Relaxed structures from a DFT study of C on Si's site at the perfect screw dislocation in Si (Fd-3m)

They can include metastable forms and reference structures, such as a clean host or a free molecule. Learned potentials proposed many of the starting structures, and made any amorphous part.

The defect in the dipole's cell (CSi575, charge +2), relaxed in r2SCAN:
576
Lattice="20.3435 -18.8596 1.9249 19.8426 18.8596 -1.9245 0 0 15.3992" pbc="T T T"
Si 28.894 9.81 -0.955
Si 13.278 8.978 -0.698
Si 26.661 9.061 -0.738
Si 13.273 6.619 -0.63
Si 15.501 9.773 -0.555
Si 24.412 13.009 -0.578
Si 17.763 5.877 -0.465
Si 24.446 5.919 -0.54
Si 19.982 6.681 -0.456
Si 19.974 9.04 -0.498
Si 22.196 9.842 -0.541
Si 15.501 12.132 -0.52
Si 22.189 12.203 -0.486
Si 17.719 12.932 -0.445
Si 17.79 3.52 -0.323
Si 17.698 15.288 -0.308
Si 19.907 16.105 -0.289
Si 13.566 -0.451 0.049
Si 15.732 0.363 -0.029
Si 39.043 0.386 0.015
Si 19.838 18.457 -0.037
Si 5.588 0.444 0.083
Si 29.044 0.368 0.289
Si 24.654 -3.502 0.396
Si 13.501 -2.812 0.363
Si 5.481 2.789 0.362
Si 34.469 3.41 0.409
Si 26.871 -2.7 0.547
Si 32.237 2.55 0.539
Si 11.315 -3.702 0.647
Si 7.713 3.514 0.611
Si 11.306 -6.022 0.723
Si 7.707 5.89 0.704
Si 29.158 -6.649 0.833
Si 30.019 6.661 0.849
Si 30.021 9.022 0.923
Si 9.054 -6.689 1.045
Si 9.922 6.657 1.048
Si 9.925 9.022 0.964
Si 27.776 5.958 1.15
Si 31.362 -5.869 1.177
Si 27.774 3.626 1.212
Si 12.158 9.77 1.186
Si 25.549 9.846 1.231
Si 31.348 -3.486 1.257
Si 12.199 2.679 1.349
Si 14.406 5.846 1.338
Si 25.545 12.212 1.297
Si 6.76 -2.663 1.38
Si 16.629 6.643 1.436
Si 23.328 6.703 1.395
Si 16.625 9.002 1.385
Si 23.32 9.063 1.366
Si 18.846 9.804 1.427
Si 14.379 12.91 1.396
Si 4.542 -3.486 1.501
Si 25.581 2.781 1.518
Si 14.42 3.486 1.49
Si 21.106 5.903 1.474
Si 18.838 12.161 1.473
Si 21.055 12.967 1.462
Si 33.581 -2.8 1.552
Si 10.28 -0.548 1.607
Si 18.917 2.736 1.633
Si 21.13 3.545 1.608
Si 21.026 15.322 1.608
Si 33.467 -0.455 1.837
Si 25.577 0.424 1.808
Si 23.391 -0.38 1.896
Si 2.186 0.417 1.91
Si 12.4 0.355 1.884
Si 18.992 0.384 1.898
Si 35.687 0.355 1.927
Si 16.782 -0.428 1.953
Si 6.668 -0.337 2.03
Si 19.15 -16.122 2.191
Si 21.361 -15.306 2.208
Si 21.286 -3.537 2.207
Si 16.832 -2.784 2.187
Si 21.346 -12.949 2.34
Si 19.091 -6.703 2.342
Si 14.618 -3.588 2.293
Si 23.498 -2.722 2.254
Si 35.649 2.697 2.279
Si 4.355 3.575 2.288
Si 16.861 -12.244 2.383
Si 23.564 -12.145 2.413
Si 16.868 -9.876 2.432
Si 23.568 -9.786 2.444
Si 19.092 -9.065 2.388
Si 14.631 -5.946 2.426
Si 21.311 -5.895 2.351
Si 14.634 -13.067 2.476
Si 25.799 -6.624 2.514
Si 10.151 -2.772 2.514
Si 12.414 -9.096 2.628
Si 25.788 -8.979 2.58
Si 12.416 -6.745 2.634
Si 28.056 -3.494 2.582
Si 31.137 3.468 2.563
Si 28.035 -5.86 2.703
Si 8.808 2.87 2.658
Si 31.148 5.836 2.703
Si 28.825 0.542 2.828
Si 8.703 0.564 2.935
Si 28.895 9.825 2.9
Si 7.934 -5.868 3.036
Si 11.055 5.85 3.04
Si 32.506 -6.735 3.099
Si 28.898 2.847 3.086
Si 26.67 6.701 3.131
Si 26.666 9.062 3.13
Si 7.942 -3.498 3.157
Si 30.264 -2.766 3.224
Si 11.056 3.484 3.184
Si 13.281 6.63 3.225
Si 13.278 8.991 3.155
Si 24.444 5.927 3.316
Si 15.503 9.775 3.296
Si 22.192 9.836 3.306
Si 15.499 12.134 3.33
Si 24.408 12.998 3.261
Si 24.461 3.571 3.438
Si 17.755 5.869 3.382
Si 19.976 6.674 3.39
Si 19.97 9.034 3.35
Si 22.186 12.195 3.361
Si 17.716 12.937 3.407
Si 34.717 -3.594 3.461
Si 3.391 -2.717 3.483
Si 15.561 2.703 3.473
Si 17.779 3.511 3.522
Si 17.694 15.295 3.548
Si 36.924 -2.788 3.559
Si 22.25 2.767 3.551
Si 19.903 16.107 3.567
Si 26.791 -0.344 3.719
Si 3.233 -0.377 3.827
Si 20.115 -0.402 3.844
Si 36.867 -0.435 3.802
Si 15.605 0.358 3.83
Si 22.31 0.415 3.802
Si 39.071 0.382 3.845
Si 19.823 18.457 3.842
Si 13.379 -0.456 3.932
Si 32.504 0.347 3.885
Si 5.399 0.437 3.902
Si 22.488 -16.092 4.108
Si 18.021 -15.348 4.147
Si 17.953 -3.568 4.126
Si 20.164 -2.755 4.102
Si 24.644 -3.487 4.238
Si 13.488 -2.803 4.212
Si 30.387 -0.554 4.164
Si 5.467 2.796 4.215
Si 18.004 -12.99 4.287
Si 24.685 -12.93 4.339
Si 20.224 -12.181 4.273
Si 20.221 -9.822 4.314
Si 15.756 -6.728 4.337
Si 22.442 -6.656 4.3
Si 17.975 -5.926 4.261
Si 34.514 3.483 4.261
Si 13.534 -12.253 4.443
Si 15.756 -9.089 4.371
Si 22.444 -9.017 4.354
Si 24.664 -5.85 4.395
Si 26.863 -2.669 4.357
Si 32.295 2.673 4.397
Si 26.907 -12.148 4.51
Si 13.538 -9.896 4.507
Si 26.91 -9.794 4.52
Si 11.256 -3.526 4.461
Si 7.652 3.685 4.498
Si 11.266 -5.902 4.558
Si 7.666 6.003 4.571
Si 29.15 -6.691 4.688
Si 30.019 6.649 4.69
Si 29.14 -9.047 4.766
Si 9.928 9.02 4.82
Si 30.02 9.013 4.766
Si 9.05 -6.67 4.903
Si 9.918 6.664 4.897
Si 31.401 -6.027 5.018
Si 27.798 5.895 5.023
Si 31.413 -3.709 5.088
Si 27.799 3.529 5.103
Si 12.162 9.755 5.061
Si 25.535 9.866 5.077
Si 25.532 12.222 5.149
Si 6.769 -2.695 5.201
Si 12.209 2.651 5.228
Si 14.403 5.84 5.195
Si 23.318 6.706 5.246
Si 16.625 8.998 5.236
Si 23.315 9.065 5.217
Si 4.548 -3.503 5.34
Si 14.428 3.473 5.349
Si 21.099 5.906 5.323
Si 16.629 6.637 5.288
Si 18.847 9.802 5.277
Si 18.841 12.163 5.323
Si 14.383 12.904 5.254
Si 21.061 12.97 5.311
Si 33.594 -2.817 5.388
Si 25.576 2.785 5.37
Si 8.682 0.534 5.458
Si 18.909 2.738 5.479
Si 21.121 3.549 5.455
Si 21.037 15.329 5.457
Si 25.665 0.438 5.633
Si 33.66 -0.46 5.722
Si 6.562 -0.371 5.738
Si 23.448 -0.374 5.746
Si 18.979 0.384 5.722
Si 16.785 -0.432 5.755
Si 2.187 0.414 5.813
Si 35.822 0.357 5.786
Si 12.297 0.325 5.879
Si 19.159 -16.126 6.035
Si 16.826 -2.785 6.028
Si 21.37 -15.315 6.054
Si 14.614 -3.593 6.137
Si 21.289 -3.529 6.059
Si 23.503 -2.716 6.105
Si 35.671 2.699 6.12
Si 4.352 3.575 6.145
Si 21.35 -12.958 6.188
Si 16.881 -12.215 6.234
Si 19.1 -9.052 6.24
Si 19.095 -6.693 6.196
Si 21.314 -5.887 6.203
Si 14.661 -13.019 6.334
Si 23.569 -12.155 6.262
Si 16.878 -9.855 6.284
Si 23.564 -9.798 6.292
Si 14.633 -5.95 6.266
Si 12.409 -9.093 6.449
Si 25.791 -9.017 6.423
Si 12.408 -6.733 6.436
Si 25.786 -6.656 6.356
Si 28.008 -3.515 6.393
Si 8.815 2.757 6.367
Si 31.126 3.48 6.432
Si 28.012 -5.879 6.542
Si 10.162 -2.882 6.507
Si 31.137 5.849 6.558
Si 30.359 -0.594 6.656
Si 28.893 9.814 6.745
Si 10.262 -0.576 6.784
Si 7.918 -5.863 6.894
Si 30.251 -2.902 6.926
Si 11.038 5.848 6.888
Si 32.515 -6.758 6.987
Si 7.913 -3.497 7.035
Si 28.904 2.784 7.039
Si 11.024 3.479 7.009
Si 26.653 6.731 6.951
Si 13.276 8.98 7.022
Si 26.656 9.078 6.962
Si 13.272 6.619 7.081
Si 15.502 9.768 7.148
Si 24.414 13.005 7.122
Si 17.764 5.876 7.236
Si 24.44 5.929 7.161
Si 19.984 6.679 7.245
Si 19.974 9.038 7.203
Si 22.197 9.841 7.16
Si 15.502 12.126 7.184
Si 22.189 12.202 7.214
Si 34.71 -3.599 7.309
Si 3.411 -2.72 7.327
Si 15.58 2.708 7.332
Si 24.452 3.573 7.289
Si 17.718 12.932 7.258
Si 36.917 -2.788 7.419
Si 22.24 2.769 7.396
Si 17.792 3.519 7.379
Si 17.697 15.289 7.398
Si 19.906 16.105 7.414
Si 32.38 0.314 7.589
Si 22.288 0.415 7.629
Si 13.57 -0.45 7.749
Si 3.358 -0.375 7.691
Si 20.083 -0.4 7.683
Si 26.622 -0.388 7.668
Si 36.863 -0.439 7.702
Si 15.738 0.364 7.671
Si 39.052 0.385 7.723
Si 19.827 18.457 7.68
Si 5.585 0.443 7.787
Si 28.726 0.554 7.861
Si 22.483 -16.091 7.97
Si 18.036 -15.341 7.993
Si 17.946 -3.561 7.975
Si 20.159 -2.752 7.951
Si 18.013 -12.985 8.134
Si 20.23 -12.179 8.12
Si 22.439 -6.662 8.15
Si 17.969 -5.92 8.112
Si 24.636 -3.507 8.086
Si 13.503 -2.811 8.063
Si 5.48 2.789 8.065
Si 34.52 3.469 8.097
Si 24.685 -12.929 8.2
Si 20.224 -9.822 8.163
Si 15.754 -9.082 8.223
Si 22.444 -9.02 8.203
Si 15.749 -6.722 8.19
Si 24.66 -5.864 8.241
Si 26.854 -2.704 8.215
Si 32.303 2.643 8.217
Si 13.526 -12.231 8.294
Si 11.317 -3.701 8.346
Si 7.712 3.514 8.314
Si 26.9 -12.13 8.408
Si 13.525 -9.866 8.356
Si 26.905 -9.781 8.397
Si 11.308 -6.021 8.422
Si 7.706 5.89 8.408
Si 29.141 -6.684 8.533
Si 30.019 6.671 8.547
Si 29.141 -9.043 8.618
Si 30.023 9.029 8.622
Si 9.054 -6.686 8.744
Si 9.923 9.024 8.675
Si 9.922 6.658 8.754
Si 31.371 -5.963 8.866
Si 31.385 -3.615 8.915
Si 27.757 3.694 8.927
Si 27.765 6.01 8.861
Si 12.15 9.788 8.91
Si 25.55 9.845 8.94
Si 14.407 5.846 9.045
Si 25.546 12.211 9.001
Si 6.761 -2.664 9.08
Si 12.2 2.679 9.051
Si 16.63 6.643 9.137
Si 23.328 6.704 9.101
Si 16.625 9.001 9.089
Si 23.32 9.063 9.069
Si 18.846 9.803 9.128
Si 14.378 12.907 9.098
Si 4.544 -3.489 9.202
Si 33.581 -2.82 9.24
Si 25.574 2.798 9.216
Si 14.421 3.486 9.193
Si 21.108 5.903 9.178
Si 18.838 12.161 9.176
Si 21.056 12.966 9.162
Si 10.282 -0.548 9.306
Si 18.919 2.737 9.337
Si 21.132 3.544 9.315
Si 21.026 15.322 9.31
Si 33.457 -0.476 9.534
Si 25.502 0.438 9.521
Si 23.338 -0.379 9.613
Si 2.178 0.417 9.619
Si 12.403 0.354 9.585
Si 18.995 0.385 9.608
Si 35.686 0.355 9.632
Si 16.785 -0.428 9.657
Si 6.67 -0.338 9.731
Si 19.152 -16.122 9.892
Si 21.363 -15.306 9.909
Si 21.287 -3.535 9.909
Si 16.834 -2.783 9.889
Si 21.346 -12.949 10.041
Si 19.095 -6.696 10.044
Si 14.62 -3.586 9.994
Si 23.499 -2.719 9.955
Si 35.647 2.701 9.978
Si 4.355 3.58 9.991
Si 16.881 -12.221 10.081
Si 23.564 -12.145 10.114
Si 16.878 -9.86 10.132
Si 23.566 -9.787 10.145
Si 19.1 -9.055 10.089
Si 14.633 -5.943 10.126
Si 21.314 -5.891 10.054
Si 14.658 -13.026 10.172
Si 25.79 -6.627 10.211
Si 10.152 -2.773 10.214
Si 12.416 -9.091 10.328
Si 25.786 -8.981 10.28
Si 12.417 -6.741 10.334
Si 28.018 -3.505 10.252
Si 28.745 0.599 10.335
Si 31.162 3.484 10.251
Si 28.026 -5.868 10.397
Si 8.808 2.87 10.358
Si 31.155 5.848 10.398
Si 8.705 0.564 10.633
Si 28.897 9.824 10.603
Si 7.935 -5.868 10.737
Si 11.056 5.852 10.743
Si 32.491 -6.709 10.844
Si 30.255 -2.864 10.825
Si 28.92 2.874 10.762
Si 26.668 9.063 10.845
Si 7.944 -3.498 10.857
Si 11.056 3.485 10.885
Si 13.279 6.637 10.931
Si 26.674 6.701 10.859
Si 13.274 9.001 10.867
Si 24.447 5.926 11.023
Si 15.502 9.78 10.998
Si 22.193 9.835 11.008
Si 15.497 12.137 11.035
Si 24.409 12.998 10.963
Si 17.757 5.869 11.084
Si 19.977 6.674 11.092
Si 19.971 9.033 11.051
Si 22.187 12.195 11.062
Si 17.715 12.939 11.107
Si 34.712 -3.602 11.156
Si 3.392 -2.718 11.183
Si 30.474 -0.603 11.184
Si 15.563 2.7 11.174
Si 17.78 3.51 11.225
Si 24.472 3.569 11.152
Si 17.69 15.297 11.249
Si 36.916 -2.786 11.262
Si 22.258 2.767 11.259
Si 19.9 16.108 11.266
Si 26.787 -0.344 11.386
Si 3.236 -0.377 11.528
Si 36.82 -0.436 11.53
Si 15.606 0.356 11.533
Si 22.313 0.416 11.539
Si 19.82 18.46 11.541
Si 13.379 -0.458 11.632
Si 20.118 -0.399 11.561
Si 5.401 0.439 11.602
Si 32.488 0.376 11.621
Si 39.039 0.383 11.559
Si 22.487 -16.09 11.812
Si 18.023 -15.347 11.848
Si 17.957 -3.566 11.828
Si 20.17 -2.753 11.807
Si 24.663 -3.472 11.937
Si 13.488 -2.803 11.912
Si 5.468 2.799 11.915
Si 18.006 -12.988 11.987
Si 24.687 -12.924 12.041
Si 20.227 -12.178 11.975
Si 20.226 -9.817 12.016
Si 15.758 -6.724 12.038
Si 22.452 -6.648 12.003
Si 17.977 -5.923 11.963
Si 34.512 3.482 11.964
Si 13.542 -12.242 12.141
Si 15.76 -9.083 12.072
Si 22.449 -9.009 12.057
Si 24.677 -5.834 12.098
Si 26.891 -2.648 12.062
Si 32.282 2.7 12.107
Si 26.91 -12.137 12.212
Si 13.541 -9.888 12.208
Si 26.915 -9.778 12.223
Si 11.256 -3.527 12.162
Si 7.654 3.69 12.198
Si 11.267 -5.903 12.259
Si 7.668 6.01 12.271
Si 29.151 -6.656 12.396
Si 30.026 6.641 12.394
Si 29.143 -9.021 12.47
Si 9.929 9.035 12.519
Si 30.022 9.007 12.468
Si 9.05 -6.67 12.604
Si 9.92 6.675 12.595
Si 31.37 -5.907 12.748
Si 27.819 5.85 12.733
Si 27.847 3.461 12.838
Si 12.152 9.799 12.76
Si 25.535 9.866 12.785
Si 31.354 -3.544 12.869
Si 6.77 -2.695 12.9
Si 12.21 2.649 12.927
Si 14.405 5.835 12.891
Si 23.32 6.704 12.95
Si 16.625 9 12.935
Si 23.316 9.063 12.919
Si 25.532 12.222 12.853
Si 4.549 -3.503 13.04
Si 14.429 3.47 13.046
Si 21.1 5.906 13.025
Si 16.629 6.639 12.987
Si 18.848 9.803 12.976
Si 18.842 12.163 13.021
Si 14.378 12.919 12.954
Si 21.062 12.971 13.009
Si 33.59 -2.82 13.078
Si 25.604 2.773 13.075
Si 8.684 0.534 13.155
Si 18.911 2.737 13.181
Si 21.124 3.549 13.158
Si 21.037 15.33 13.153
Si 6.566 -0.371 13.435
Si 18.976 0.384 13.432
Si 25.756 0.432 13.37
Si 33.541 -0.495 13.489
Si 16.784 -0.433 13.458
Si 23.51 -0.37 13.462
Si 35.728 0.346 13.516
Si 2.185 0.417 13.509
Si 12.296 0.324 13.578
Si 19.151 -16.124 13.742
Si 16.826 -2.785 13.729
Si 21.367 -15.311 13.757
Si 14.614 -3.594 13.838
Si 21.304 -3.524 13.761
Si 23.523 -2.713 13.813
Si 35.646 2.689 13.832
Si 4.353 3.579 13.844
Si 21.355 -12.95 13.89
Si 16.881 -12.215 13.935
Si 19.101 -9.05 13.941
Si 19.099 -6.69 13.896
Si 21.321 -5.883 13.905
Si 14.659 -13.018 14.033
Si 23.577 -12.139 13.963
Si 16.88 -9.855 13.984
Si 23.582 -9.775 13.994
Si 14.632 -5.951 13.967
Si 25.812 -8.974 14.125
Si 12.408 -6.735 14.137
Si 25.83 -6.597 14.062
Si 28.1 -3.373 14.12
Si 8.816 2.758 14.064
Si 12.409 -9.095 14.152
Si 28.064 -5.776 14.249
Si 10.161 -2.882 14.207
Si 31.131 3.475 14.152
Si 31.143 5.844 14.265
Si 10.261 -0.576 14.483
Si 7.918 -5.863 14.594
Si 11.039 5.849 14.582
Si 26.665 6.708 14.649
Si 32.493 -6.698 14.698
Si 7.912 -3.497 14.735
Si 30.292 -2.468 14.717
Si 11.025 3.48 14.705
Si 28.971 2.642 14.771
Si 34.7 -3.588 15.018
Si 3.411 -2.718 15.024
Si 15.579 2.706 15.03
Si 24.464 3.562 14.989
Si 36.911 -2.785 15.118
C 30.466 -0.636 15.053
Si 22.249 2.765 15.095
Si 32.129 0.161 15.347
Si 22.312 0.411 15.329
Si 3.363 -0.374 15.384
Si 20.099 -0.401 15.381
Si 26.819 -0.382 15.399
Si 36.851 -0.435 15.397
Si 20.163 -2.753 15.649
Si 22.484 -16.088 15.669
Si 18.018 -15.35 15.698
Si 17.949 -3.561 15.674
Si 18.005 -12.993 15.836
Si 20.225 -12.182 15.821
Si 22.447 -6.66 15.849
Si 17.969 -5.921 15.811
Si 24.69 -12.922 15.898
Si 20.224 -9.824 15.862
Si 15.753 -9.085 15.924
Si 22.446 -9.017 15.903
Si 15.749 -6.724 15.89
Si 24.669 -5.856 15.945
Si 13.527 -12.237 15.998
Si 26.904 -12.119 16.106
Si 13.527 -9.871 16.057
Si 26.914 -9.765 16.095
Si 29.147 -9.017 16.314
